Relaxed point defects in Hf5Si4 (P41212)

Each is one defect in a periodic cell, named by the atoms that it adds and removes. Nearby atoms may have rearranged, and its site needn't be the most stable one. Unless it was free, the lattice is the bulk crystal's, which may come from another functional.

One interstitial Cu atom (CuHf40Si32), relaxed in r2SCAN with the lattice free:
73
Lattice="-7.0495 -7.0495 0 -0.0094 7.0589 -12.8734 14.1069 14.0909 -25.7512" pbc="T T T"
Si 12.021 18.661 -36.344
Si 6.726 11.993 -34.588
Si 9.555 16.218 -34.447
Hf 11.629 17.653 -33.819
Hf 8.092 14.12 -33.743
Hf 5.84 12.893 -32.187
Hf 10.586 15.194 -31.756
Si 5.672 10.245 -31.387
Si 8.518 13.097 -31.237
Hf 7.107 11.636 -29.433
Hf 4.786 9.348 -28.985
Hf 9.515 14.102 -28.548
Si 7.476 9.095 -28.236
Hf 9.538 10.577 -27.385
Hf 13.063 14.108 -27.345
Si 8.087 12.685 -26.665
Si 3.878 8.455 -26.567
Hf 6.108 10.271 -26.295
Hf 10.597 13.022 -25.329
Si 8.479 10.921 -24.924
Si 5.604 8.032 -24.78
Hf 3.564 9.597 -24.124
Hf 7.19 13.152 -24.043
Si 4.949 11.72 -23.448
Si 2.214 7.453 -23.332
Hf 7.05 9.513 -22.951
Hf 9.381 11.822 -22.523
Hf 4.64 7.08 -22.098
Si -0.314 4.947 -21.694
Si 2.522 9.175 -21.589
Hf 1.065 7.076 -20.905
Hf 4.58 10.618 -20.939
Si 6.042 8.523 -20.254
Si 3.216 5.673 -20.13
Hf 8.15 10.581 -19.732
Hf 3.529 8.152 -18.899
Si -1.379 3.218 -18.501
Si 1.471 6.044 -18.377
Hf 3.567 4.582 -17.692
Hf 7.074 8.117 -17.726
Si 2.123 2.524 -17.042
Si 4.945 6.738 -16.937
Hf 0.028 4.642 -16.533
Hf -2.279 2.334 -16.108
Hf 2.461 7.052 -15.68
Si 0.401 2.216 -15.299
Si 4.668 4.951 -15.183
Hf 6.101 7.192 -14.588
Hf 2.545 3.566 -14.507
Si 0.98 5.606 -13.851
Si -3.18 1.432 -13.708
Hf -1.08 3.55 -13.302
Hf 1.269 1.262 -12.879
Cu 5.474 5.467 -12.879
Hf 3.22 6.11 -12.336
Si 1.403 3.881 -12.064
Si -1.417 1.04 -11.966
Hf 0.007 6.016 -11.287
Hf -3.524 2.49 -11.247
Si -5.007 0.429 -10.395
Hf 0.001 2.468 -10.083
Hf 2.296 4.789 -9.646
Hf -2.465 0.06 -9.198
Si -1.004 1.471 -7.394
Si -3.857 -1.375 -7.244
Hf 1.093 3.539 -6.875
Hf -1.208 -1.207 -6.444
Hf 0.019 1.045 -4.888
Hf -3.498 -2.468 -4.812
Si -4.933 -4.542 -4.184
Si -2.108 -0.321 -4.043
Si -2.49 -2.076 -2.287
Hf -5.819 -5.818 -0.003
